Relaxed structures: Zn0.1875Cd0.8125S0.625Se0.375/Hg0.3125Zn0.6875S0.6875Se0.3125 on GaAs(110)

Each layer is strained to the substrate's lattice, and an alloy is one quasirandom cell.

Bulk Zn0.1875Cd0.8125S0.625Se0.375, strained in its (110) plane (13 Cd, 10 S, 6 Se and 3 Zn atoms), relaxed in r2SCAN+rVV10:
32
Lattice="7.9917 0 0 0 11.302 0 0 0 8.6127" pbc="T T T"
Zn 7.968 0.124 1.067
Cd 3.997 0.238 1.068
Se 1.892 4.205 1.103
S 6.113 4.215 1.105
Cd 4.057 5.676 1.136
Se 1.912 9.998 1.096
Se 6.061 9.968 1.09
Zn 7.93 5.634 1.174
S 7.966 6.912 3.114
S 7.959 1.156 3.238
Cd 6.096 2.841 3.216
Cd 1.959 8.463 3.199
S 4.023 1.441 3.256
Cd 1.899 2.753 3.277
S 4.022 7.034 3.256
Cd 6.04 8.541 3.274
Cd 3.998 5.583 5.315
Cd 0.001 5.689 5.321
Cd 4.056 0.121 5.393
Zn 7.932 0.066 5.373
S 1.961 4.13 5.365
S 6.034 4.127 5.368
Se 1.898 9.946 5.355
S 6.106 9.958 5.356
S 7.96 1.176 7.515
S 4.022 1.477 7.512
Cd 1.893 2.808 7.497
Se 4.021 7.01 7.504
Cd 6.06 8.624 7.477
Cd 6.102 2.893 7.562
Cd 1.94 8.557 7.555
Se 7.968 6.862 7.664

Bulk Hg0.3125Zn0.6875S0.6875Se0.3125, strained in its (110) plane (5 Hg, 11 S, 5 Se and 11 Zn atoms), relaxed in r2SCAN+rVV10:
32
Lattice="7.9917 0 0 0 11.302 0 0 0 7.894" pbc="T T T"
Hg 0.066 0.043 0.938
S 5.978 4.308 0.874
S 2.149 9.922 0.862
Zn 3.914 0.13 0.95
S 2.033 4.199 1.008
Zn 0.028 5.491 0.972
Zn 3.981 5.545 1.038
Se 5.854 9.945 1.114
Hg 5.898 2.78 2.927
S 3.807 1.344 2.964
S 0.133 1.569 2.964
Zn 2.025 2.875 2.96
S 4.089 6.901 2.953
Se 7.879 6.958 2.955
Zn 5.878 8.415 3.032
Hg 2.046 8.459 2.953
S 5.834 9.946 4.812
S 2.045 4.192 4.91
Zn 0.124 5.541 4.941
Zn 3.917 5.596 4.874
Hg 7.973 0.006 4.966
Zn 3.964 0.072 4.961
Se 5.99 4.318 5.053
S 2.125 9.929 5.053
S 4.002 1.477 6.901
S 0.023 1.7 6.896
Zn 2.064 2.888 6.906
Se 3.85 6.914 6.912
Se 0.187 6.982 6.914
Hg 5.994 8.411 6.863
Zn 2.071 8.543 6.907
Zn 5.961 2.827 6.969

A superlattice of the two layers (26 Cd, 10 Hg, 42 S, 22 Se and 28 Zn atoms), relaxed in r2SCAN:
128
Lattice="7.9917 0 0 0 11.302 0 0 0 33.0134" pbc="T T T"
Cd 3.964 0.204 1.001
Se 1.925 4.131 1.027
Se 1.895 9.938 0.995
S 6.105 4.186 1.07
Zn 7.967 5.587 1.113
Se 6.096 10.026 1.103
Zn 0.029 0.18 1.186
Cd 4.05 5.646 1.162
S 7.977 6.864 3.068
Cd 1.959 8.439 3.133
S 4.038 1.387 3.218
Cd 6.095 2.815 3.192
S 4.044 7.041 3.249
Cd 6.076 8.535 3.244
S 0.004 1.171 3.32
Cd 1.951 2.753 3.255
S 1.988 4.125 5.348
S 6.036 4.11 5.341
Cd 4.017 5.589 5.307
Cd 0.01 5.664 5.29
Se 1.913 9.906 5.312
Zn 7.958 0.041 5.413
Cd 4.074 0.077 5.371
S 6.133 9.926 5.354
S 7.98 1.178 7.504
S 4.029 1.429 7.501
Cd 1.927 2.799 7.481
Cd 6.093 2.865 7.524
Se 4.036 6.988 7.506
Cd 1.953 8.525 7.517
Cd 6.08 8.591 7.475
Se 7.985 6.825 7.642
Zn 7.975 0.107 9.639
Cd 3.999 0.207 9.692
Se 1.899 4.167 9.724
S 6.107 4.192 9.678
Cd 4.052 5.65 9.747
Se 6.071 9.947 9.693
Se 1.912 9.972 9.668
Zn 7.934 5.596 9.767
S 7.962 6.883 11.702
S 7.96 1.158 11.766
Cd 6.068 2.814 11.782
S 4.022 7.044 11.843
Cd 1.945 8.446 11.775
S 4.023 1.379 11.908
Cd 1.921 2.727 11.916
Cd 6.051 8.533 11.889
Zn 7.923 0.048 13.845
S 6 4.135 13.905
Cd 0.012 5.643 13.904
Cd 3.984 5.614 13.899
Se 1.888 9.914 13.942
S 1.993 4.108 14.002
S 6.1 9.926 13.993
Cd 4.04 0.088 14.081
S 7.99 1.359 15.798
Cd 5.988 2.869 16.08
Cd 6.011 8.547 16.108
Cd 1.99 2.885 16.215
Se 0.022 6.886 16.211
Se 4.006 6.88 16.19
Cd 2.018 8.547 16.157
S 3.992 1.34 16.294
Hg 0.004 0.082 17.992
S 6.002 4.341 18.126
S 2.115 9.993 18.192
Zn 3.92 0.111 18.268
S 2.028 4.305 18.332
Zn 0.016 5.545 18.252
Zn 4.025 5.598 18.264
Se 5.844 9.918 18.324
S 0.141 1.564 20.074
S 3.819 1.382 20.232
Hg 5.919 2.8 20.165
Zn 2.022 2.894 20.211
S 4.085 6.925 20.199
Se 7.872 6.994 20.227
Hg 2.042 8.483 20.231
Zn 5.869 8.435 20.271
S 5.835 9.979 22.037
Hg 7.976 0.056 22.123
Zn 3.91 5.599 22.108
Zn 3.964 0.101 22.212
S 2.027 4.199 22.165
Zn 0.114 5.557 22.197
Se 5.986 4.324 22.3
S 2.122 9.965 22.316
S 3.99 1.501 24.145
S 0.008 1.683 24.127
Se 3.845 6.931 24.146
Hg 5.991 8.43 24.074
Zn 5.96 2.835 24.22
Zn 2.031 2.893 24.155
Se 0.184 7.004 24.163
Zn 2.068 8.573 24.162
S 5.979 4.315 26.024
S 2.133 9.941 26.015
Hg 0.043 0.07 26.112
Zn 3.908 0.14 26.064
S 2.017 4.217 26.136
Zn 0.021 5.522 26.115
Zn 3.979 5.553 26.162
Se 5.841 9.948 26.233
S 3.805 1.375 28.061
Hg 5.901 2.812 28.1
Zn 2.017 2.888 28.075
S 4.082 6.889 28.092
Se 7.868 6.974 28.109
Hg 2.048 8.465 28.099
S 0.125 1.574 28.158
Zn 5.859 8.421 28.154
S 5.825 9.985 29.902
Zn 3.959 0.1 30.048
S 2.008 4.205 30.03
Zn 3.909 5.596 30.034
Zn 0.092 5.559 30.095
Hg 7.955 0.048 30.204
S 2.107 9.966 30.177
Se 5.99 4.316 30.261
S 4.007 1.58 31.893
Zn 1.99 2.831 31.955
Se 3.852 7.051 31.978
Hg 6.028 8.501 31.966
Zn 1.977 8.572 32.012
Se 0.144 6.965 32.09
Zn 6.017 2.827 32.18
S 0.008 1.552 32.276
